Relaxed surfaces of Rh6Pd30Te23 (P1)

Miller indices refer to the conventional cell with roughly a = 9.4 Å, b = 9.5 Å, c = 14.1 Å, alpha = 90.8°, beta = 91.1°, gamma = 91.3°. A slab's termination, or an adsorbate's site, needn't be the most stable one. Unless it was free, the lattice is the bulk crystal's, which may come from another functional.

A (001) slab (30 Pd, 6 Rh and 23 Te atoms), relaxed in RPBE with the first 20 atoms held:
59
Lattice="9.5901 0 0 -0.2195 9.5952 0 0 0 26.4622" pbc="T T F"
Te 0.847 5.825 11.898
Te 0.901 0.966 12.005
Te 5.821 1.005 11.994
Pd 2.158 3.429 12.036
Pd 6.896 8.235 12.032
Pd 6.996 3.456 12.064
Te 5.672 5.827 12.062
Pd 2.052 8.241 12.081
Pd 3.374 1.057 13.239
Rh 8.163 1.078 13.238
Pd 3.24 5.855 13.248
Pd 8.112 5.867 13.282
Pd 0.972 2.185 14.419
Pd 5.762 2.222 14.429
Rh 5.688 7.045 14.427
Pd 0.877 7.057 14.425
Te 3.326 3.446 14.526
Te 8.229 3.392 14.521
Te 3.35 8.274 14.505
Te 8.038 8.35 14.512
Te 0.975 1.141 7.106
Te 5.925 1.147 7.095
Te 5.654 5.94 7.121
Te 1.003 5.947 7.178
Pd 6.926 3.603 7.34
Pd 2.021 8.403 7.345
Pd 2.115 3.544 7.375
Pd 6.798 8.342 7.393
Pd 3.477 1.152 8.367
Rh 8.24 1.153 8.385
Rh 3.329 5.948 8.421
Pd 8.145 5.945 8.388
Pd 1.074 2.216 9.643
Pd 5.84 2.255 9.619
Te 8.275 3.482 9.626
Rh 0.953 7.095 9.603
Te 8.231 8.405 9.647
Te 3.48 3.615 9.656
Pd 5.76 7.012 9.666
Te 3.334 8.28 9.67
Te 5.461 5.756 16.737
Te 5.613 0.97 16.813
Pd 2.017 3.37 16.822
Pd 6.9 3.394 16.848
Te 0.769 5.758 16.804
Pd 2.077 8.23 16.79
Pd 6.783 8.225 16.868
Rh 3.081 5.839 18.035
Pd 7.908 5.826 18.049
Pd 3.245 1.024 18.076
Pd 7.886 1.005 18.228
Pd 0.759 2.165 19.012
Pd 0.622 7.188 19.016
Pd 5.501 2.448 19.079
Pd 5.442 7.083 19.062
Te 8.039 3.422 19.344
Te 3.066 3.491 19.298
Te 3.038 8.195 19.334
Te 7.836 8.245 19.426

A (001) slab with H added as an adsorbate (1 H, 30 Pd, 6 Rh and 23 Te atoms), relaxed in RPBE with the first 40 atoms held:
60
Lattice="9.5901 0 0 -0.2195 9.5952 0 0 0 26.4622" pbc="T T F"
Te 5.925 1.147 5.845
Te 0.975 1.141 5.856
Te 1.003 5.947 5.928
Te 5.654 5.94 5.871
Pd 2.115 3.544 6.125
Pd 6.926 3.603 6.09
Pd 6.798 8.342 6.143
Pd 2.021 8.403 6.095
Pd 3.477 1.152 7.117
Rh 8.24 1.153 7.135
Pd 8.145 5.945 7.138
Rh 3.329 5.948 7.171
Pd 1.074 2.216 8.393
Pd 5.84 2.255 8.369
Te 8.275 3.482 8.376
Te 3.48 3.615 8.406
Pd 5.76 7.012 8.416
Rh 0.953 7.095 8.353
Te 3.334 8.28 8.42
Te 8.231 8.405 8.397
Te 0.847 5.825 10.648
Te 5.821 1.005 10.744
Te 0.901 0.966 10.755
Pd 2.158 3.429 10.786
Pd 6.996 3.456 10.814
Te 5.672 5.827 10.812
Pd 2.052 8.241 10.831
Pd 6.896 8.235 10.782
Pd 3.374 1.057 11.989
Rh 8.163 1.078 11.988
Pd 3.24 5.855 11.998
Pd 8.112 5.867 12.032
Pd 0.972 2.185 13.169
Pd 5.762 2.222 13.179
Rh 5.688 7.045 13.177
Pd 0.877 7.057 13.175
Te 3.326 3.446 13.276
Te 8.229 3.392 13.271
Te 3.35 8.274 13.255
Te 8.038 8.35 13.262
Te 0.768 5.746 15.545
Te 5.469 5.75 15.481
Te 5.592 0.963 15.574
Pd 2.038 3.373 15.581
Pd 6.901 3.385 15.603
Pd 2.079 8.204 15.556
Pd 6.77 8.23 15.627
Pd 3.166 1.017 16.816
Rh 3.095 5.822 16.77
Pd 7.897 5.823 16.773
H 1.458 0.906 16.982
Pd 7.861 1.01 17.005
Pd 0.696 2.24 17.764
Pd 5.442 2.451 17.824
Pd 0.634 7.112 17.792
Pd 5.452 7.054 17.824
Te 7.939 3.448 18.138
Te 3.054 3.528 18.076
Te 3.05 8.142 18.105
Te 7.849 8.224 18.166

A (001) slab with H added as an adsorbate (1 H, 30 Pd, 6 Rh and 23 Te atoms), relaxed in RPBE with the first 40 atoms held:
60
Lattice="9.5901 0 0 -0.2195 9.5952 0 0 0 26.4622" pbc="T T F"
Te 5.925 1.147 5.845
Te 0.975 1.141 5.856
Te 1.003 5.947 5.928
Te 5.654 5.94 5.871
Pd 2.115 3.544 6.125
Pd 6.926 3.603 6.09
Pd 6.798 8.342 6.143
Pd 2.021 8.403 6.095
Pd 3.477 1.152 7.117
Rh 8.24 1.153 7.135
Pd 8.145 5.945 7.138
Rh 3.329 5.948 7.171
Pd 1.074 2.216 8.393
Pd 5.84 2.255 8.369
Te 8.275 3.482 8.376
Te 3.48 3.615 8.406
Pd 5.76 7.012 8.416
Rh 0.953 7.095 8.353
Te 3.334 8.28 8.42
Te 8.231 8.405 8.397
Te 0.847 5.825 10.648
Te 5.821 1.005 10.744
Te 0.901 0.966 10.755
Pd 2.158 3.429 10.786
Pd 6.996 3.456 10.814
Te 5.672 5.827 10.812
Pd 2.052 8.241 10.831
Pd 6.896 8.235 10.782
Pd 3.374 1.057 11.989
Rh 8.163 1.078 11.988
Pd 3.24 5.855 11.998
Pd 8.112 5.867 12.032
Pd 0.972 2.185 13.169
Pd 5.762 2.222 13.179
Rh 5.688 7.045 13.177
Pd 0.877 7.057 13.175
Te 3.326 3.446 13.276
Te 8.229 3.392 13.271
Te 3.35 8.274 13.255
Te 8.038 8.35 13.262
Te 5.468 5.748 15.485
Te 5.601 0.962 15.58
Pd 2.022 3.335 15.592
Pd 6.903 3.38 15.61
Te 0.772 5.744 15.553
Pd 2.082 8.203 15.552
Pd 6.776 8.222 15.628
H 1.518 1.558 16.317
Pd 3.193 1.032 16.816
Rh 3.09 5.819 16.78
Pd 7.899 5.813 16.784
Pd 7.862 1.003 17.01
Pd 0.719 2.188 17.77
Pd 5.461 2.442 17.841
Pd 0.628 7.136 17.788
Pd 5.441 7.054 17.828
Te 7.955 3.431 18.145
Te 3.07 3.53 18.089
Te 3.039 8.165 18.096
Te 7.839 8.219 18.172

A (001) slab with H added as an adsorbate (1 H, 30 Pd, 6 Rh and 23 Te atoms), relaxed in RPBE with the first 39 atoms held:
60
Lattice="9.5901 0 0 -0.2195 9.5952 0 0 0 26.4622" pbc="T T F"
Te 7.836 8.245 5.786
Te 8.039 3.422 5.868
Te 3.066 3.491 5.914
Te 3.038 8.195 5.878
Pd 5.501 2.448 6.133
Pd 0.759 2.165 6.2
Pd 5.442 7.083 6.15
Pd 0.622 7.188 6.196
Pd 7.886 1.005 6.984
Pd 3.245 1.024 7.136
Rh 3.081 5.839 7.177
Pd 7.908 5.826 7.163
Pd 6.783 8.225 8.344
Te 5.613 0.97 8.399
Pd 2.017 3.37 8.39
Pd 6.9 3.394 8.364
Te 0.769 5.758 8.408
Pd 2.077 8.23 8.422
Te 5.461 5.756 8.475
Te 3.326 3.446 10.686
Te 8.229 3.392 10.691
Te 3.35 8.274 10.708
Te 8.038 8.35 10.7
Pd 0.972 2.185 10.793
Pd 5.762 2.222 10.784
Rh 5.688 7.045 10.786
Pd 0.877 7.057 10.787
Pd 8.112 5.867 11.93
Pd 3.374 1.057 11.973
Rh 8.163 1.078 11.974
Pd 3.24 5.855 11.964
Pd 6.996 3.456 13.148
Pd 2.052 8.241 13.132
Te 0.901 0.966 13.208
Te 5.821 1.005 13.218
Pd 2.158 3.429 13.176
Te 5.672 5.827 13.15
Pd 6.896 8.235 13.18
Te 0.847 5.825 13.314
Te 3.487 3.63 15.543
Te 3.343 8.285 15.519
Pd 1.05 2.217 15.586
Pd 5.873 2.26 15.605
Te 8.27 3.486 15.625
Pd 5.777 7.025 15.56
Rh 0.96 7.101 15.608
Te 8.232 8.382 15.551
Pd 3.469 1.173 16.759
Rh 3.351 5.966 16.777
Pd 8.149 5.957 16.849
Rh 8.27 1.095 16.962
Pd 2.158 3.583 17.833
Pd 6.936 3.606 17.924
Pd 2.065 8.418 17.858
Pd 6.819 8.354 17.894
Te 1.026 5.976 18.037
Te 1.083 1.186 18.149
Te 5.826 1.186 18.108
Te 5.654 5.952 18.102
H 8.065 9.592 18.246
